Relaxed surfaces of SnSO5 (C2/c)

Miller indices refer to the conventional cell with roughly a = 7.9 Å, b = 7.1 Å, c = 19.4 Å, beta = 101.0°. A slab's termination, or an adsorbate's site, needn't be the most stable one. Unless it was free, the lattice is the bulk crystal's, which may come from another functional.

A (110) slab (60 O, 12 S and 12 Sn atoms), relaxed in r2SCAN with the first 36 atoms held:
84
Lattice="5.2815 0 0 2.5305 19.1674 0 0 0 26.9024" pbc="T T F"
O 3.139 10.512 11.256
O 5.008 2.349 11.404
O 2.072 2.815 11.608
Sn 2.921 14.565 11.594
S 0.719 3.386 11.75
S 3.126 6.528 11.818
O 4.196 7.526 12.041
O 1.818 7.14 12.096
O 5.874 9.66 12.21
O 5.642 17.086 12.234
O 3.052 18.68 12.368
Sn 1.566 11.306 12.461
O 2.683 12.877 12.497
O 3.309 5.37 12.718
O 4.644 14.945 12.793
O 0.549 3.801 13.157
O 6.992 15.311 13.187
S 5.664 15.944 13.176
O 4.178 0.624 13.716
O 5.34 12.134 13.746
S 2.756 19.158 13.726
O 1.245 0.99 14.11
O 2.58 10.565 14.184
O 3.206 3.058 14.406
Sn 4.323 4.629 14.442
O 5.368 16.422 14.535
O 5.297 6.275 14.692
O 2.777 18.017 14.668
O 4.071 8.795 14.807
O 1.693 8.409 14.861
S 2.763 9.406 15.085
S 5.171 12.549 15.152
Sn 2.968 1.37 15.308
O 3.817 13.12 15.294
O 6.162 13.586 15.498
O 2.75 5.423 15.647
O 1.157 0.275 7.201
O 4.6 1.305 8.402
S 0.695 0.704 8.465
O 5.787 12.966 8.625
O 2.864 11.034 8.874
O 1.555 1.84 9.034
O 3.664 3.727 9.02
O 5.648 6.891 9.336
Sn 4.667 5.282 9.439
O 3.203 18.779 9.488
O 4.504 9.421 9.594
O 2.2 8.846 9.733
S 3.151 10.044 9.84
Sn 3.376 1.969 9.975
S 5.537 13.295 9.976
O 4.134 13.842 10.122
O 3.073 6.041 10.409
O 6.428 14.401 10.494
O 3.305 0.147 10.684
Sn 5.796 8.367 10.783
O 2.959 16.367 10.779
O 0.618 4.595 10.883
O 5.654 12.122 10.905
Sn 7.155 17.921 10.878
O 5.517 3.813 15.997
O 5.271 11.34 16.019
Sn 6.546 17.181 16.025
Sn 5.375 7.568 16.12
O 5.461 18.736 16.123
O 2.585 15.787 16.219
O 4.743 1.534 16.409
O 2.816 9.894 16.493
O 1.755 2.093 16.78
S 0.352 2.64 16.926
Sn 2.513 13.966 16.928
S 2.739 5.891 17.062
O 3.689 7.089 17.17
O 1.385 6.514 17.308
O 5.217 16.323 17.414
Sn 6.503 10.653 17.464
O 5.522 9.044 17.567
O 2.225 12.208 17.882
O 4.334 14.095 17.868
O 3.025 4.9 18.028
O 5.383 2.969 18.278
S 5.195 15.231 18.437
O 6.571 14.63 18.501
O 4.733 15.66 19.701

A (111) slab (90 O, 18 S and 18 Sn atoms), relaxed in r2SCAN with the first 75 atoms held:
126
Lattice="5.2815 0 0 -2.3664 20.4919 0 0 0 31.1433" pbc="T T F"
O 0.4 4.375 11.45
O -0.253 13.243 11.825
O 0.746 15.455 11.831
O 0.443 10.282 12.03
O 2.965 8.653 12.053
O 0.575 1.743 12.224
O 3.135 3.308 12.156
O 2.077 6.396 12.158
O 4.456 6.783 12.204
O 2.642 19.951 12.159
O 2.096 13.496 12.299
O -1.845 16.963 12.367
S 0.767 14.111 12.451
O -0.294 20.35 12.475
S 3.148 7.303 12.629
S 0.719 0.374 12.758
Sn 0.496 5.349 13.127
S 0.274 10.325 13.495
S 3.126 3.395 13.625
O -1.08 10.841 13.779
S 3.14 17.079 13.803
O 0.471 14.227 13.886
O 1.818 3.916 14.05
O 0.417 8.956 14.03
O 1.812 17.694 13.954
O 4.196 4.302 14.096
O 3.139 7.391 14.098
O 1.265 11.239 14.095
O 0.549 0.416 14.224
O 3.309 2.045 14.2
O 3.162 15.735 14.422
O -1.121 17.948 14.428
O 0.592 6.323 14.804
O 2.946 13.13 15.173
O 0.84 19.871 15.242
Sn 1.566 7.85 15.466
Sn 2.921 11.223 15.459
Sn 1.761 14.616 15.572
Sn 4.323 0.889 15.678
Sn 0.602 18.009 15.684
O 2.683 9.361 15.901
O 0.577 16.102 15.97
O 0.015 2.416 16.34
O -0.637 11.284 16.715
O 0.361 13.497 16.721
O 2.58 6.694 16.943
O 0.059 8.323 16.919
O 2.75 1.349 17.045
O 1.693 4.437 17.048
O 2.257 17.992 17.049
O 4.071 4.824 17.093
O -2.176 20.276 17.114
O 1.711 11.538 17.189
S 0.383 12.153 17.341
O 3.052 15.005 17.257
O -0.679 18.391 17.365
S 2.763 5.344 17.518
S -2.032 18.907 17.648
Sn 0.112 3.39 18.017
S -0.111 8.366 18.385
S 2.742 1.436 18.515
O 3.817 8.882 18.668
S 2.756 15.12 18.692
O 0.087 12.268 18.776
O 1.427 15.735 18.844
O 1.434 1.957 18.94
O 0.032 6.997 18.919
O 3.812 2.344 18.986
O 2.754 5.432 18.988
O 0.881 9.28 18.984
O 2.924 0.087 19.09
O 3.08 18.949 19.114
O 2.777 13.776 19.312
O -1.506 15.989 19.318
O 0.208 4.365 19.693
O 0.866 12.311 7.257
O -1.231 18.991 7.56
S 0.553 12.379 8.634
O -0.827 12.964 8.84
S -1.696 19.09 8.89
O 2.213 19.702 8.977
O 0.548 11.052 9.324
O 1.474 13.302 9.401
O 1.486 8.248 9.627
O -1.734 17.772 9.599
O -0.837 20.033 9.736
O 3.304 15.117 10.209
O 3.559 1.392 10.276
Sn 1.858 9.866 10.471
Sn 3.25 13.163 10.486
Sn 2.232 16.593 10.738
Sn 0.996 19.934 10.666
Sn 4.702 2.806 10.904
O 3.132 11.255 10.854
O 0.923 18 10.922
O 0.393 17.97 20.111
O 2.578 11.254 20.211
Sn 1.254 5.878 20.284
Sn 1.262 12.647 20.419
Sn 2.498 9.315 20.457
Sn 0.245 16.099 20.618
Sn 1.584 19.381 20.603
O 2.23 7.415 20.847
O 4.967 0.515 20.978
O 0.238 14.165 20.968
O -0.949 9.252 21.398
O -0.07 11.522 21.553
O 2.031 16.073 21.71
O 2.14 4.92 21.897
O 3.044 2.685 22.003
O 2.775 18.38 21.977
O 0.129 20.153 22.025
O 1.284 9.604 22.158
S -0.094 10.185 22.25
O -0.962 16.52 22.233
O 0.637 3.171 22.353
S 2.913 16.972 22.531
Sn 4.8 1.51 22.593
S 2.073 3.624 22.663
S -0.04 20.36 23.491
O -0.564 10.284 23.579
O 1.161 0.813 23.669
O 2.647 16.925 23.917
O 3.567 0.685 23.955
O 2.311 3.802 24.047
O -0.152 19.196 24.28

A (010) slab (90 O, 18 S and 18 Sn atoms), relaxed in r2SCAN:
126
Lattice="7.7363 0 0 3.4551 19.0225 0 0 0 26.0379" pbc="T T F"
O 3.75 13.847 7.199
O 9.169 14.687 7.199
O 2.438 2.098 7.354
O 7.026 7.413 7.354
O 0.864 4.756 7.496
S 2.591 14.267 7.91
O 4.557 1.419 8.405
Sn 0.939 3.057 8.421
Sn 8.525 6.454 8.421
O 4.907 8.092 8.405
O 7.565 1.499 8.547
O 1.899 8.012 8.547
S 3.167 1.559 8.585
S 6.296 7.952 8.585
O 9.929 13.094 8.872
O 2.989 15.44 8.872
O 2.419 0.416 9.121
O 7.045 9.096 9.121
O 3.433 10.138 9.403
O 9.486 18.396 9.403
O 5.019 11.97 9.544
O 7.9 16.564 9.544
O 2.816 2.788 9.559
O 6.647 6.724 9.559
Sn 9.249 9.524 9.726
Sn 3.67 19.01 9.726
O 7.898 3.778 10.2
O 1.565 5.733 10.2
S 4.29 11.027 10.305
O 8.433 11.141 10.294
O 4.486 17.393 10.294
S 8.629 17.507 10.305
O 7.533 13.775 10.736
O 5.386 14.759 10.736
O 4.732 4.756 10.792
Sn 9.423 12.792 10.772
Sn 3.496 15.742 10.772
S 0.864 4.756 11.1
O 5.178 10.096 11.065
O 7.74 18.438 11.065
O 5.711 2.236 11.207
O 3.753 7.275 11.207
O 3.338 11.594 11.317
O 9.581 16.94 11.317
O 7.72 0.984 11.549
O 1.744 8.528 11.549
Sn 3.84 3.209 11.562
Sn 5.624 6.302 11.562
O 2.591 14.267 11.629
S 6.459 14.267 11.591
O 1.885 4.108 11.903
O 7.579 5.404 11.903
O 3.074 1.562 12.149
O 6.389 7.949 12.149
S 6.607 1.69 12.257
S 2.856 7.821 12.257
O 5.976 13.155 12.459
O 6.943 15.379 12.459
O 7.6 10.242 12.938
O 5.319 18.291 12.938
Sn 3.868 0 13.019
Sn 5.596 9.511 13.019
O 8.899 12.27 12.966
O 4.02 16.264 12.966
O 5.872 0.731 13.1
O 7.171 2.759 13.072
O 2.293 6.753 13.072
O 3.591 8.78 13.1
O 4.249 3.644 13.578
O 5.215 5.867 13.578
S 8.335 11.201 13.781
S 4.584 17.332 13.781
O 4.802 11.073 13.889
O 8.117 17.461 13.889
O 3.612 13.619 14.135
O 9.307 14.915 14.135
O 0.864 4.756 14.409
S 4.732 4.756 14.446
O 9.448 10.495 14.489
Sn 5.567 12.721 14.476
Sn 7.352 15.813 14.476
O 3.471 18.039 14.489
O 1.611 2.082 14.721
O 7.853 7.429 14.721
O 7.438 11.747 14.831
O 5.48 16.787 14.831
S 2.591 14.267 14.938
O 3.451 0.585 14.973
O 6.013 8.926 14.973
O 6.459 14.267 15.246
Sn 7.695 3.281 15.265
O 5.805 4.263 15.302
O 3.659 5.248 15.302
Sn 1.768 6.231 15.265
S 2.562 1.516 15.733
O 6.705 1.63 15.744
O 2.759 7.882 15.744
S 6.901 7.995 15.733
O 9.626 13.289 15.838
O 3.293 15.245 15.838
Sn 7.522 0.013 16.312
Sn 1.942 9.498 16.312
O 3.291 2.459 16.494
O 6.173 7.053 16.494
O 4.544 12.299 16.479
O 8.375 16.235 16.479
O 1.705 0.626 16.635
O 7.759 8.885 16.635
O 4.146 9.927 16.917
O 8.773 18.607 16.917
O 8.202 3.582 17.166
O 1.262 5.929 17.166
O 9.293 11.01 17.491
S 4.895 11.07 17.453
O 3.626 17.523 17.491
S 8.024 17.463 17.453
O 6.285 10.931 17.633
Sn 2.667 12.568 17.617
Sn 10.252 15.966 17.617
O 6.634 17.603 17.633
S 0.864 4.756 18.128
O 2.591 14.267 18.542
O 4.165 11.61 18.684
O 8.754 16.924 18.684
O 2.023 4.335 18.839
O 7.441 5.176 18.839
